Relaxed point defects in BiAs2S4 (P1)

Each is one defect in a periodic cell, named by the atoms that it adds and removes. Nearby atoms may have rearranged, and its site needn't be the most stable one. Unless it was free, the lattice is the bulk crystal's, which may come from another functional.

One interstitial Mg atom (As16Bi8MgS32, charge +1, atomic moments summing to 0.6 μB), loosely relaxed in r2SCAN+rVV10:
57
Lattice="-0.6215 -9.0946 7.062 -9.2768 7.0802 -0.2855 -8.9461 -4.7696 -7.2453" pbc="T T T"
S -16.247 0.394 -6.266
S -12.776 -0.048 -5.38
S -11.147 -3.133 -5.022
As -13.411 -3.456 -4.884
As -17.658 -0.444 -4.831
As -6.332 -3.228 -4.648
As -10.83 -0.733 -4.502
As -14.221 -1.22 -4.023
As -7.341 -1.039 -3.913
Mg -10.626 -5.352 -3.453
S -15.844 -4.056 -3.012
S -11.047 2.824 -3.012
S -8.75 -3.948 -2.758
S -10.568 -7.725 -2.218
S -13.001 -1.292 -2.166
S -5.335 -4.986 -2.126
S -6.137 -1.284 -2.056
S -7.641 1.996 -2.043
S -12.306 -4.646 -1.805
S -14.441 -7.083 -1.538
S -2.586 -0.14 -1.299
S -7.467 -7.029 -1.177
As -14.779 -4.831 -1.222
Bi -3.756 -3.113 -1.211
S -9.849 -0.049 -1.186
As -9.92 2.23 -1.154
Bi -8.419 -9.813 -1.059
As -7.44 -4.782 -1.067
Bi -10.71 -2.807 -0.702
Bi -12.085 -6.897 -0.211
Bi -4.877 -6.843 -0.091
Bi -7.295 0.061 -0.138
S -17.046 -5 -0.003
Bi -0.385 -0.123 0.093
S -5.154 1.801 0.242
S -9.918 -5.177 0.35
S -3.08 -4.905 0.535
S -10.208 -8.896 0.966
S -5.445 -1.875 1.066
S -12.401 -1.566 1.116
S -6.613 -8.841 1.804
S -1.592 -2.136 1.811
S -8.929 -2.033 1.763
S -8.833 2.065 1.929
S -14.014 -4.675 1.989
As -9.102 -5.558 2.432
S -6.893 -4.885 2.352
As -10.904 1.273 2.5
As -6.839 -2.552 2.629
As -4.668 -9.48 2.817
As -2.885 -3.691 3.248
As -10.183 -3.434 3.161
S -4.499 -6.314 4.202
S -1.108 -6.723 4.948
S -8.954 -3.405 5.008
Bi -6.641 -5.16 5.695
As -3.326 -6.96 5.973

One interstitial Na atom (As16Bi8NaS32, charge +1), relaxed in r2SCAN+rVV10:
57
Lattice="-0.6215 -9.0946 7.062 -9.2768 7.0802 -0.2855 -8.9461 -4.7696 -7.2453" pbc="T T T"
Bi -9.163 -4.774 -7.074
S -16.713 0.288 -6.247
S -12.699 -0.098 -5.452
Na -14.635 1.765 -5.363
As -13.23 -3.468 -4.869
S -10.91 -2.848 -4.77
As -6.553 -2.83 -4.543
As -10.714 -0.461 -4.442
As -8.712 -7.407 -4.268
As -14.137 -1.296 -4.044
As -7.339 -0.6 -3.702
S -11.005 2.563 -3.171
S -15.629 -4.254 -3.093
S -8.661 -4.565 -2.994
S -14.536 1.914 -2.52
S -12.296 -5.126 -2.225
S -12.949 -1.372 -2.167
S -7.609 1.924 -2.095
S -11.035 -8.502 -2.021
Bi -10.59 -3.178 -1.877
Bi -3.732 -3.1 -1.867
S -6.174 -1.243 -1.89
Bi -8.518 -10.075 -1.66
As -7.42 -5.045 -1.153
As -14.435 -4.745 -1.21
As -9.876 2.13 -1.196
S -7.404 -7.278 -1.085
S -14.534 -7 -0.988
S -9.826 -0.095 -1.017
S -2.79 -0.177 -0.708
Bi -11.85 -6.951 -0.13
Bi -4.765 -6.97 -0.032
S -16.991 -4.775 0.061
Bi -7.202 0.144 0.081
S -12.274 2.145 0.112
S -9.854 -5.036 0.215
S -5.187 1.976 0.398
S -10.007 -8.828 1.01
S -12.418 -1.56 1.114
S -5.493 -1.712 1.262
S -8.818 -1.878 1.933
S -6.477 -8.593 2.015
S -1.772 -2.056 2.099
S -14.116 -4.522 2.25
S -9.21 2.096 2.259
As -9.211 -5.403 2.35
As -2.182 -5.544 2.45
S -6.934 -4.763 2.457
As -6.82 -2.349 2.888
As -4.532 -9.131 3.036
As -10.213 -3.228 3.121
As -3.175 -3.396 3.289
S -4.525 -6.552 4.227
S -1.185 -7.326 5.126
S -9.175 -3.585 5.068
Bi -6.651 -5.166 5.189
As -3.362 -7.02 6.138

One interstitial Na atom (As16Bi8NaS32, charge -1), loosely relaxed in r2SCAN+rVV10:
57
Lattice="-0.6215 -9.0946 7.062 -9.2768 7.0802 -0.2855 -8.9461 -4.7696 -7.2453" pbc="T T T"
S -16.724 0.252 -6.31
S -12.82 0.264 -5.473
S -10.962 -2.623 -5.104
As -13.186 -3.191 -4.956
As -10.765 -0.289 -4.66
As -15.292 3.105 -4.721
As -8.745 -7.591 -4.449
As -14.098 -1.025 -4.072
As -7.261 -1.942 -3.53
S -15.828 -3.976 -3.23
S -8.517 -4.908 -3
S -11.102 2.982 -2.981
S -14.399 2.215 -2.825
S -12.219 -4.805 -2.325
S -12.657 -1.062 -2.346
S -11.373 -8.496 -2.059
S -7.667 2.034 -2.128
Bi -8.656 -9.871 -1.795
Bi -10.5 -3.059 -1.586
Bi -3.902 -2.822 -1.287
S -6.778 -2.118 -1.345
As -7.233 -5.238 -1.229
As -14.929 -4.417 -1.176
S -9.853 0.11 -1.191
As -9.881 2.37 -1.217
S -14.766 -6.679 -1.082
S -7.023 -7.502 -0.994
S -2.726 -0.105 -0.561
Bi -12.153 -6.583 -0.423
Bi -9.646 -13.648 -0.116
Bi -13.687 -0.87 0.014
Bi -7.409 0.169 -0.016
S -9.612 -5.076 0.106
S -7.744 -11.337 0.225
S -5.242 2.023 0.258
S -3.451 -5.469 0.486
S -11.741 -2.453 0.643
S -10.099 -8.636 0.795
S -5.389 -1.409 1.447
Na -7.779 -7.662 1.709
S -13.949 -4.978 1.7
S -8.708 -1.741 1.826
S -9.355 1.912 1.934
S -1.828 -2.19 1.999
As -9.313 -5.102 2.345
As -2.312 -5.772 2.439
S -7.033 -4.675 2.467
As -6.776 -2.192 2.908
As -3.274 -3.542 3.122
As -13.585 -3.295 3.145
As -10.231 -2.869 3.097
S -6.322 -9.405 3.203
S -4.655 -6.593 4.137
S -1.296 -7.246 5.038
S -9.051 -3.35 4.978
Bi -6.592 -5.147 5.337
As -3.45 -6.953 6.047

One interstitial Na atom (As16Bi8NaS32, atomic moments summing to 0.6 μB), relaxed in r2SCAN+rVV10:
57
Lattice="-0.6215 -9.0946 7.062 -9.2768 7.0802 -0.2855 -8.9461 -4.7696 -7.2453" pbc="T T T"
Bi -18.18 2.26 -7.493
S -16.595 0.783 -5.803
S -13.017 0.308 -5.23
As -13.384 -3.184 -4.816
S -11.169 -2.631 -4.848
As -6.403 -3.182 -4.667
As -11.001 -0.227 -4.33
As -14.429 -1.017 -4.023
As -8.753 -6.693 -3.899
As -7.139 -0.899 -3.826
S -15.842 -4.419 -3.33
S -10.683 2.504 -3.238
S -8.704 -4.351 -2.931
S -12.624 -5.218 -2.451
Bi -12.802 3.862 -2.383
S -7.377 1.983 -2.185
Bi -8.641 -10.095 -2.139
S -11.166 -8.488 -2.059
Bi -10.897 -3.247 -2.076
S -13.357 -1.387 -2.098
S -5.312 -5.026 -2.042
S -5.849 -1.065 -1.995
As -14.682 -4.777 -1.392
S -9.618 -0.218 -1.158
As -9.688 2.011 -1.235
S -14.878 -6.984 -0.994
S -7.789 -7.43 -0.766
S -2.627 -0.34 -0.815
Na -6.905 -3.181 -0.742
Bi -12.205 -6.982 -0.189
As -8.33 -5.453 -0.1
Bi -4.823 -6.74 -0.01
Bi -7.052 0.189 0.012
S -12.066 2.134 -0.028
S -10.489 -4.885 0.17
S -5.042 1.967 0.3
S -7.944 -11.698 0.433
S -12.298 -1.536 0.927
S -10.327 -8.65 1.089
S -5.43 -1.719 1.202
S -8.675 -2.303 1.734
S -6.341 -8.84 1.882
S -13.928 -4.744 1.998
S -1.777 -1.745 2.221
S -9.174 2.337 2.203
As -8.405 -5.862 2.435
As -2.086 -5.401 2.383
S -6.403 -4.824 2.61
As -4.331 -9.368 2.786
As -6.745 -2.358 2.885
As -9.877 -3.849 3.014
As -3.16 -3.27 3.203
S -4.415 -6.721 4.205
S -10.384 -0.418 4.507
S -8.85 -3.713 5.025
Bi -6.258 -5.218 5.382
As -3.131 -7.216 5.992

One interstitial Cu atom (As16Bi8CuS32, charge +1), loosely relaxed in r2SCAN+rVV10:
57
Lattice="-0.6215 -9.0946 7.062 -9.2768 7.0802 -0.2855 -8.9461 -4.7696 -7.2453" pbc="T T T"
Bi -9.054 -4.797 -7.1
S -16.7 0.447 -6.13
S -13.125 0.379 -5.096
As -13.406 -3.184 -4.918
As -6.258 -3.45 -4.761
S -11.18 -2.529 -4.714
As -8.772 -7.244 -4.227
As -11.047 -0.191 -4.198
As -14.488 -1.126 -3.995
As -7.109 -1.248 -3.905
Cu -13.015 2.279 -3.798
S -15.743 -4.45 -3.279
S -8.75 -4.254 -2.899
S -10.99 2.983 -2.884
S -12.405 -5.097 -2.273
S -7.521 1.851 -2.336
S -13.468 -1.486 -2.042
S -5.917 -1.392 -2.016
Bi -8.433 -10.115 -1.91
S -10.995 -8.469 -1.935
Bi -10.919 -3.015 -1.754
S -5.205 -4.862 -1.722
As -14.594 -4.88 -1.349
S -9.678 -0.153 -1.216
As -9.655 2.102 -1.212
S -14.627 -7.128 -1.133
S -7.555 -7.066 -0.963
As -7.712 -4.817 -0.977
S -2.75 -0.152 -0.876
Bi -3.672 -2.981 -0.682
Bi -7.067 0.097 -0.239
Bi -12.055 -6.893 -0.131
S -17.116 -4.864 0.045
Bi -5.079 -6.953 0.098
S -10.012 -4.956 0.203
S -12.051 1.837 0.205
S -5.192 2.127 0.248
S -12.275 -1.796 0.884
S -10.317 -8.557 1.325
S -5.312 -1.702 1.26
S -6.3 -9.13 1.825
S -13.902 -5.012 1.808
S -8.719 -1.884 1.754
S -1.877 -2.05 2.109
As -9.309 -5.33 2.342
S -6.972 -4.813 2.286
S -9.123 2.218 2.325
As -13.584 -2.647 2.43
As -2.099 -5.595 2.61
As -6.793 -2.441 2.775
As -10.145 -3.08 3.107
As -3.163 -3.461 3.392
S -4.497 -6.642 4.051
S -1.137 -7.319 5.037
S -8.949 -3.438 4.968
Bi -6.516 -5.23 5.079
As -3.335 -7.014 5.996

One interstitial Cu atom (As16Bi8CuS32, charge +3), loosely relaxed in r2SCAN+rVV10:
57
Lattice="-0.6215 -9.0946 7.062 -9.2768 7.0802 -0.2855 -8.9461 -4.7696 -7.2453" pbc="T T T"
S -16.787 0.704 -5.891
S -13.236 0.466 -4.977
As -13.191 -3.22 -4.885
As -6.422 -3.306 -4.694
S -11.036 -2.308 -4.496
As -14.479 -1.232 -4.065
As -8.875 -6.904 -3.953
As -11.285 0.114 -3.874
As -7.106 -1.033 -3.847
S -15.684 -4.475 -3.47
S -10.812 2.7 -3.047
S -8.891 -4.504 -2.775
Bi -17.611 -2.953 -2.531
S -7.293 1.852 -2.161
S -12.478 -5.063 -2.12
S -13.548 -1.508 -2.038
S -11.178 -8.642 -1.788
Bi -11.065 -2.869 -1.754
S -6.227 -1.47 -1.81
S -5.44 -4.831 -1.677
As -14.677 -4.725 -1.437
S -14.892 -6.998 -1.167
S -9.609 -0.07 -1.023
As -9.764 2.146 -1.049
As -7.71 -4.779 -0.882
Bi -3.945 -2.743 -0.878
S -7.662 -7.018 -0.595
S -2.041 -0.182 -0.326
Bi -12.423 -6.984 -0.13
Bi -7.017 0.267 -0.013
S -11.998 2.116 0.023
Bi -5.107 -6.773 0.138
S -4.695 1.919 0.217
S -8.222 -11.731 0.447
S -12.215 -1.876 0.858
S -10.545 -4.773 1.219
Cu -9.859 -10.549 1.278
S -8.417 -2.132 1.276
S -5.096 -1.76 1.256
S -10.456 -8.428 1.532
S -14.113 -4.993 1.712
S -6.205 -8.941 2.017
S -6.324 -5.059 2.201
S -9.135 2.375 2.155
As -1.994 -5.558 2.447
As -13.561 -2.818 2.406
S -1.976 -1.902 2.418
As -10.221 -2.852 2.488
As -6.655 -2.818 2.575
As -9.453 -6.069 2.802
As -3.173 -3.533 3.439
S -8.943 -4.136 4.107
S -4.169 -7.107 4.2
S -10.188 -0.257 4.366
Bi -6.068 -5.451 4.897
As -2.836 -7.098 6.042
Bi -9.295 -2.278 6.294

One interstitial Cu atom (As16Bi8CuS32, charge -1), loosely relaxed in r2SCAN+rVV10:
57
Lattice="-0.6215 -9.0946 7.062 -9.2768 7.0802 -0.2855 -8.9461 -4.7696 -7.2453" pbc="T T T"
Bi -9.096 -4.826 -7.019
S -12.723 -0.117 -5.696
S -16.618 0.793 -5.718
S -10.864 -2.978 -5.105
As -13.084 -3.508 -4.887
As -10.702 -0.649 -4.811
As -6.512 -3.055 -4.559
As -14.029 -1.282 -4.199
As -8.83 -6.962 -3.974
As -7.34 -0.782 -3.776
S -11.089 2.527 -3.757
S -15.609 -4.121 -3.016
Cu -10.844 0.556 -2.764
S -8.836 -4.059 -2.598
S -5.414 -5.09 -2.41
S -12.715 -1.034 -2.363
Bi -12.936 3.942 -2.411
S -11.082 -8.517 -2.104
S -6.146 -1.318 -1.954
S -7.533 1.942 -1.997
S -12.266 -4.818 -1.931
Bi -8.483 -9.955 -1.485
S -7.414 -7.165 -1.239
S -14.612 -6.969 -1.119
As -7.378 -4.855 -1.095
As -14.565 -4.712 -1.133
S -2.704 -0.279 -0.938
Bi -10.644 -3.076 -0.757
S -9.971 -0.005 -0.808
Bi -14.128 0.197 -0.531
Bi -12.098 -6.962 -0.237
As -10.303 2.149 -0.107
Bi -7.067 0.16 0.005
S -3.277 -4.645 0.1
S -7.825 -11.941 0.385
S -5.124 1.868 0.395
S -9.829 -5.299 0.451
S -9.929 -8.808 0.861
S -12.476 -1.564 1.011
S -5.501 -1.858 1.19
S -8.913 -2.122 1.91
S -6.558 -8.643 1.955
S -14.187 -4.563 1.983
S -1.795 -2.088 2.01
As -10.664 1.479 2.233
S -6.784 -4.844 2.484
As -9.498 -5.669 2.666
S -8.721 2.511 2.739
As -6.81 -2.541 2.808
As -4.613 -9.255 2.918
As -3.01 -3.739 3.047
As -10.213 -3.353 3.338
S -4.301 -6.686 3.993
S -1.014 -7.304 5.141
Bi -6.375 -5.386 5.054
S -8.993 -3.632 5.182
As -3.214 -7.141 5.953

One interstitial Cu atom (As16Bi8CuS32, atomic moments summing to 0.7 μB), loosely relaxed in r2SCAN+rVV10:
57
Lattice="-0.6215 -9.0946 7.062 -9.2768 7.0802 -0.2855 -8.9461 -4.7696 -7.2453" pbc="T T T"
Bi -9.115 -4.834 -7.018
S -16.555 0.51 -6.065
S -12.941 0.215 -5.253
S -10.973 -2.632 -5.148
As -13.179 -3.331 -4.956
As -6.414 -3.434 -4.476
As -8.668 -7.473 -4.363
As -10.965 -0.41 -4.333
As -14.26 -1.241 -4.074
As -7.257 -1.189 -3.75
S -10.929 2.514 -3.218
S -15.664 -4.188 -3.133
S -8.78 -4.19 -2.791
S -7.534 1.837 -2.212
S -5.357 -5.22 -2.079
S -12.301 -4.894 -2.088
S -13.196 -1.428 -2.098
S -11.086 -8.499 -2.004
S -6.049 -1.403 -1.887
Bi -8.245 -9.576 -1.841
Bi -3.662 -3.234 -1.816
As -9.773 2.082 -1.268
As -14.522 -4.679 -1.247
S -14.634 -6.948 -1.124
As -7.474 -4.789 -1.067
Bi -10.771 -2.974 -1.137
S -9.727 -0.162 -1.148
S -2.762 -0.205 -0.852
S -7.574 -7.069 -0.747
Bi -12.112 -6.929 -0.194
Bi -7.127 0.072 -0.005
S -12.216 1.994 0.028
Bi -4.918 -6.987 0.058
Cu -9.651 -10.663 0.287
S -5.288 2.021 0.346
S -9.953 -5.061 0.35
S -7.81 -12.033 0.529
S -12.385 -1.793 1.022
S -10.165 -8.677 1.199
S -5.461 -1.713 1.311
S -9.142 2.125 1.816
S -6.483 -9.059 1.93
S -8.882 -1.854 1.969
S -1.758 -2.016 2.107
S -13.976 -4.862 2.193
As -2.014 -5.614 2.345
S -6.933 -4.724 2.413
As -9.212 -5.381 2.453
As -4.52 -9.576 2.895
As -6.846 -2.327 2.893
As -3.079 -3.49 3.214
As -10.204 -3.214 3.248
S -4.518 -6.661 4.023
Bi -6.506 -5.289 5.112
S -9.048 -3.557 5.123
S -1.072 -7.034 5.451
As -3.412 -7.074 6.01

One interstitial Cu atom (As16Bi8CuS32, charge +2, atomic moments summing to 0.8 μB), loosely relaxed in r2SCAN+rVV10:
57
Lattice="-0.6215 -9.0946 7.062 -9.2768 7.0802 -0.2855 -8.9461 -4.7696 -7.2453" pbc="T T T"
Bi -9.173 -4.838 -7.045
S -16.772 0.541 -5.93
S -12.865 0.053 -5.557
S -10.964 -2.865 -5.095
As -13.191 -3.411 -4.862
As -10.821 -0.583 -4.849
As -6.394 -3.371 -4.632
As -8.901 -7.171 -4.08
As -14.111 -1.197 -4.103
As -7.235 -1.154 -3.8
S -15.753 -4.171 -3.076
S -10.808 2.41 -3.057
S -8.669 -4.251 -2.807
Cu -10.995 0.128 -2.63
S -14.466 1.839 -2.549
S -12.761 -1.215 -2.25
S -7.529 1.848 -2.133
S -12.271 -4.849 -1.959
S -11.241 -8.485 -1.926
Bi -3.667 -3.173 -1.863
S -6.066 -1.483 -1.911
Bi -8.703 -10 -1.753
S -7.309 -7.31 -1.196
As -7.298 -5.035 -1.154
S -14.628 -6.958 -1.085
As -14.762 -4.704 -1.116
Bi -10.516 -3.184 -1.085
As -9.54 2.38 -1.108
S -2.835 -0.279 -0.788
S -9.861 0.143 -0.726
Bi -14.026 0.103 -0.326
Bi -12.148 -6.793 -0.153
S -17.057 -4.887 0.053
Bi -7 -0.03 0.064
S -9.679 -5.28 0.278
S -3.06 -4.881 0.431
S -5.331 1.964 0.463
S -9.959 -8.796 0.943
S -12.382 -1.749 1.011
S -5.459 -1.715 1.413
S -6.485 -8.972 1.942
S -8.9 -1.922 1.956
S -13.969 -4.806 2.132
S -1.951 -1.912 2.185
As -9.082 -5.469 2.439
S -9.31 2.298 2.383
As -2.266 -5.454 2.483
S -6.863 -4.714 2.486
As -4.504 -9.494 2.889
As -6.907 -2.3 2.984
As -10.208 -3.336 3.189
As -3.287 -3.342 3.341
S -4.587 -6.746 4.08
S -1.238 -7.373 5.076
Bi -6.474 -5.261 5.146
S -9.119 -3.647 5.12
As -3.382 -7.146 5.992

One interstitial C atom (As16Bi8CS32, charge +2), loosely relaxed in r2SCAN+rVV10:
57
Lattice="-0.6215 -9.0946 7.062 -9.2768 7.0802 -0.2855 -8.9461 -4.7696 -7.2453" pbc="T T T"
S -10.987 -2.855 -5.315
S -16.798 1.088 -5.338
S -12.728 0.132 -5.242
As -13.16 -3.381 -5.023
As -7.46 -2.782 -4.831
As -10.713 -0.65 -4.558
C -7.838 -4.469 -4.26
As -14.148 -1.251 -4.154
As -9.074 -7.185 -3.746
As -7.367 -0.02 -3.574
S -15.672 -4.384 -3.166
S -10.908 2.452 -3.108
S -8.691 -4.374 -2.773
S -14.533 1.84 -2.495
Bi -12.941 3.916 -2.364
S -7.436 1.927 -2.276
S -13.288 -1.541 -2.059
S -6.155 -1.21 -2.067
S -11.13 -8.562 -1.979
S -12.248 -4.917 -2.037
Bi -8.457 -10.277 -1.592
As -14.478 -4.86 -1.241
S -9.677 -0.212 -1.154
As -9.949 2.022 -1.102
S -14.487 -7.109 -1.043
As -7.262 -4.927 -1.018
Bi -11.01 -2.763 -0.995
S -2.928 -0.209 -0.902
S -7.417 -7.152 -0.843
S -16.983 -5.157 -0.212
Bi -11.956 -6.904 -0.125
Bi -4.867 -6.944 0.017
Bi -0.412 -0.051 0.002
Bi -7.023 0.062 0.033
S -11.998 2.153 0.068
S -9.809 -4.992 0.212
S -5.289 2.099 0.306
S -9.999 -8.843 0.994
S -12.246 -1.672 1.083
S -5.474 -1.763 1.205
S -6.409 -8.969 1.773
S -8.833 -1.936 2.035
S -13.782 -4.779 2.106
As -9.067 -5.526 2.268
S -6.842 -4.771 2.271
S -1.954 -1.881 2.308
S -9.053 2.5 2.331
As -1.929 -5.428 2.458
As -4.498 -9.644 2.846
As -6.792 -2.34 2.886
As -10.092 -3.451 3.232
As -3.255 -3.469 3.316
S -4.422 -6.698 3.875
Bi -6.308 -5.223 4.872
S -1.222 -7.397 5.012
S -9.031 -3.737 5.186
As -3.423 -7.054 5.904

One interstitial C atom (As16Bi8CS32, charge +4), loosely relaxed in r2SCAN+rVV10:
57
Lattice="-0.6215 -9.0946 7.062 -9.2768 7.0802 -0.2855 -8.9461 -4.7696 -7.2453" pbc="T T T"
S -16.907 0.273 -6.111
S -12.935 0.252 -5.465
As -13.938 -2.755 -4.653
S -10.497 -2.071 -4.605
As -14.948 3.296 -4.563
As -9.038 -7.378 -4.257
As -14.633 -0.434 -3.987
As -11.226 0.137 -3.875
As -6.739 -1.523 -3.677
S -15.585 -4.032 -3.582
S -8.601 -4.359 -2.858
S -10.891 2.784 -2.945
S -13.147 -1.093 -2.348
S -7.522 1.68 -2.333
S -12.383 -4.873 -2.239
S -5.182 -4.605 -2.201
Bi -8.825 -9.846 -2.072
S -5.442 -1.031 -1.929
S -11.304 -8.647 -1.827
As -14.487 -4.221 -1.533
S -9.712 -0.272 -1.44
Bi -10.496 -3.19 -1.293
As -9.608 2.023 -1.268
S -7.233 -7.297 -1.222
S -15.103 -6.341 -1.063
As -7.434 -5.068 -1.077
Bi -3.614 -2.882 -0.779
Bi -18.651 -6.765 -0.491
S -2.443 -0.134 -0.265
Bi -12.611 -6.663 -0.14
Bi -7.106 -0.09 -0.149
S -9.889 -5.364 0.149
S -12.274 1.781 0.067
Bi -4.833 -7.311 0.219
S -5.363 1.894 0.375
S -8.718 -11.018 0.673
S -12.139 -1.889 0.846
S -5.311 -1.866 1.245
C -10.015 -10.282 1.495
S -10.167 -8.578 1.468
S -6.111 -9.435 1.844
S -8.672 -2.11 1.765
S -13.435 -5.077 2.043
S -2.162 -2.135 2.228
S -9.414 2.106 2.154
As -9.202 -5.578 2.332
S -6.877 -5.043 2.334
As -2.304 -5.753 2.482
As -13.38 -2.727 2.513
As -6.729 -2.712 2.766
As -10.085 -3.373 3.063
As -3.358 -3.676 3.417
S -4.515 -6.99 4.226
S -10.44 -0.295 4.571
S -8.958 -3.72 4.947
Bi -6.496 -5.491 5.186
As -3.157 -7.057 6.05

One interstitial C atom (As16Bi8CS32), loosely relaxed in r2SCAN+rVV10:
57
Lattice="-0.6215 -9.0946 7.062 -9.2768 7.0802 -0.2855 -8.9461 -4.7696 -7.2453" pbc="T T T"
S -16.239 0.571 -6.265
S -12.999 0.021 -5.373
S -11.004 -2.839 -5.021
As -13.14 -3.469 -4.674
As -8.621 -7.16 -4.623
As -10.92 -0.518 -4.647
As -14.202 -1.308 -3.918
As -7.477 -2.035 -3.556
S -15.835 -3.727 -2.889
S -8.566 -3.928 -2.825
S -10.913 2.779 -2.72
S -10.553 -7.14 -2.3
S -13.783 -7.942 -2.125
S -12.854 -0.947 -2.136
S -6.025 -1.427 -1.972
S -5.21 -4.92 -1.899
S -7.525 1.901 -1.902
Bi -8.828 -9.715 -1.677
S -12.864 -4.489 -1.462
S -2.555 -0.265 -1.37
S -7.464 -6.959 -1.239
As -15.102 -4.915 -1.155
S -9.717 -0.236 -1.236
As -7.377 -4.687 -1.023
As -9.706 2.071 -0.987
Bi -3.595 -3.066 -0.915
Bi -11.099 -2.668 -0.597
Bi -12.101 -6.868 -0.222
Bi -0.174 -0.108 -0.087
Bi -5.102 -6.958 0.008
Bi -7.244 -0.161 -0.042
S -10.019 -5.127 0.279
S -8.296 -11.394 0.411
C -15.828 -3.994 0.481
S -5.137 1.564 0.504
S -10.396 -8.801 0.686
S -3.019 -5.137 0.676
S -5.401 -2.026 1.214
S -6.341 -9.369 1.319
S -1.472 -1.955 1.344
S -12.194 -1.43 1.43
S -8.839 -2.224 1.778
As -15.554 -5.342 1.956
S -6.928 -5.17 2.118
As -9.127 -5.765 2.278
S -9.323 2.343 2.331
S -13.5 -4.582 2.496
As -6.832 -2.874 2.674
As -2.366 -5.137 2.825
As -4.611 -9.399 2.949
As -10.081 -3.632 3.159
As -3.262 -2.775 3.464
S -4.692 -6.518 4.179
S -1.185 -7.121 4.871
S -8.8 -3.608 4.972
As -3.289 -7.069 5.836
Bi -6.432 -5.346 6.108

One interstitial C atom (As16Bi8CS32, charge -2), loosely relaxed in r2SCAN+rVV10:
57
Lattice="-0.6215 -9.0946 7.062 -9.2768 7.0802 -0.2855 -8.9461 -4.7696 -7.2453" pbc="T T T"
S -16.71 0.573 -6.114
S -13.294 0.104 -5.693
S -10.927 -2.765 -5.015
As -13.068 -3.426 -4.772
As -8.804 -7.408 -4.328
As -7.003 -3.167 -4.18
As -10.718 -0.519 -4.198
As -14.198 -1.3 -4.128
As -7.559 -0.78 -3.424
S -8.717 -4.323 -3.122
S -10.823 2.692 -3.107
S -15.76 -4.172 -2.773
C -9.4 -0.836 -2.786
S -14.476 2.004 -2.581
S -12.878 -1.171 -2.311
S -10.823 -8.303 -2.003
S -12.339 -4.865 -1.928
S -7.494 2.073 -1.856
Bi -3.654 -3.018 -1.821
S -6.529 -1.638 -1.576
S -14.365 -7.144 -1.497
S -7.346 -7.174 -1.393
S -2.816 -0.14 -1.44
As -7.325 -4.93 -1.326
S -9.818 -0.117 -1.269
As -9.675 2.314 -1.196
As -14.567 -4.886 -1.06
Bi -10.813 -2.892 -1.115
Bi -8.475 -10.048 -0.851
Bi -4.942 -7.073 -0.07
Bi -0.465 -0.083 -0.087
Bi -11.949 -7.034 -0.043
S -9.843 -5.192 0.157
Bi -7.196 0.075 0.223
S -12.287 2.112 0.154
S -5.081 1.702 0.402
S -7.997 -12.217 0.64
S -6.27 -9.171 0.952
S -12.218 -1.654 1.062
S -9.995 -8.82 1.187
S -5.383 -1.652 1.418
S -6.748 -4.932 1.911
S -8.774 -2.062 1.86
S -1.867 -1.98 2.082
S -9.195 2.158 2.076
As -8.867 -5.622 2.196
S -13.787 -4.579 2.334
As -2.162 -5.501 2.432
As -4.712 -9.42 2.583
As -6.774 -2.711 2.741
As -10.064 -3.563 3.044
As -3.135 -3.401 3.386
S -4.637 -6.071 4.395
S -9.029 -3.594 5.025
S -1.11 -7.102 5.176
As -3.361 -6.938 5.968
Bi -6.475 -4.935 6.479

One interstitial C atom (As16Bi8CS32, charge -1, atomic moments summing to 0.5 μB), loosely relaxed in r2SCAN+rVV10:
57
Lattice="-0.6215 -9.0946 7.062 -9.2768 7.0802 -0.2855 -8.9461 -4.7696 -7.2453" pbc="T T T"
Bi -9.022 -4.657 -7.063
S -16.416 0.515 -6.288
S -13.317 0.253 -5.07
As -13.469 -3.334 -4.816
S -11.235 -2.576 -4.714
As -17.728 -0.301 -4.726
As -6.281 -3.277 -4.605
As -11.25 -0.186 -4.314
As -14.528 -1.246 -3.879
As -7.278 -1.106 -3.748
S -15.699 -4.548 -3.144
S -10.977 2.585 -3.114
S -8.692 -4.321 -2.948
S -12.246 -5.125 -2.556
S -7.619 1.827 -2.183
S -10.492 -8.043 -2.089
S -5.346 -5.091 -1.953
Bi -10.834 -3.039 -1.975
S -13.496 -1.549 -1.915
S -6.109 -1.428 -1.86
Bi -3.68 -3.125 -1.679
Bi -8.435 -9.907 -1.528
As -14.313 -5.039 -1.44
S -14.33 -7.344 -1.329
As -9.795 2.06 -1.218
As -7.567 -4.737 -0.993
S -9.837 -0.176 -1.013
S -7.593 -6.959 -0.698
S -2.696 -0.068 -0.736
Bi -11.859 -6.976 -0.083
S -16.694 -4.956 0.003
Bi -7.175 0.08 -0.01
Bi -4.965 -6.863 0.195
S -12.235 2.119 0.21
S -10.014 -4.837 0.251
S -5.228 2.029 0.339
S -9.575 -9.643 0.895
C -11.026 -8.794 1.085
S -12.437 -1.589 1.123
S -5.447 -1.716 1.311
S -1.521 -2.056 1.936
S -8.818 -1.861 1.926
S -8.979 2.117 2.04
S -6.498 -8.885 2.054
As -9.211 -5.357 2.304
S -13.916 -4.68 2.309
S -6.948 -4.792 2.432
As -1.932 -5.492 2.466
As -6.816 -2.307 2.926
As -4.497 -9.346 3.008
As -10.204 -3.201 3.14
As -2.859 -3.306 3.319
S -4.45 -6.397 4.233
S -9.135 -3.515 5.081
S -1.097 -7.126 5.174
Bi -6.654 -5.186 5.283
As -3.327 -6.927 6.142
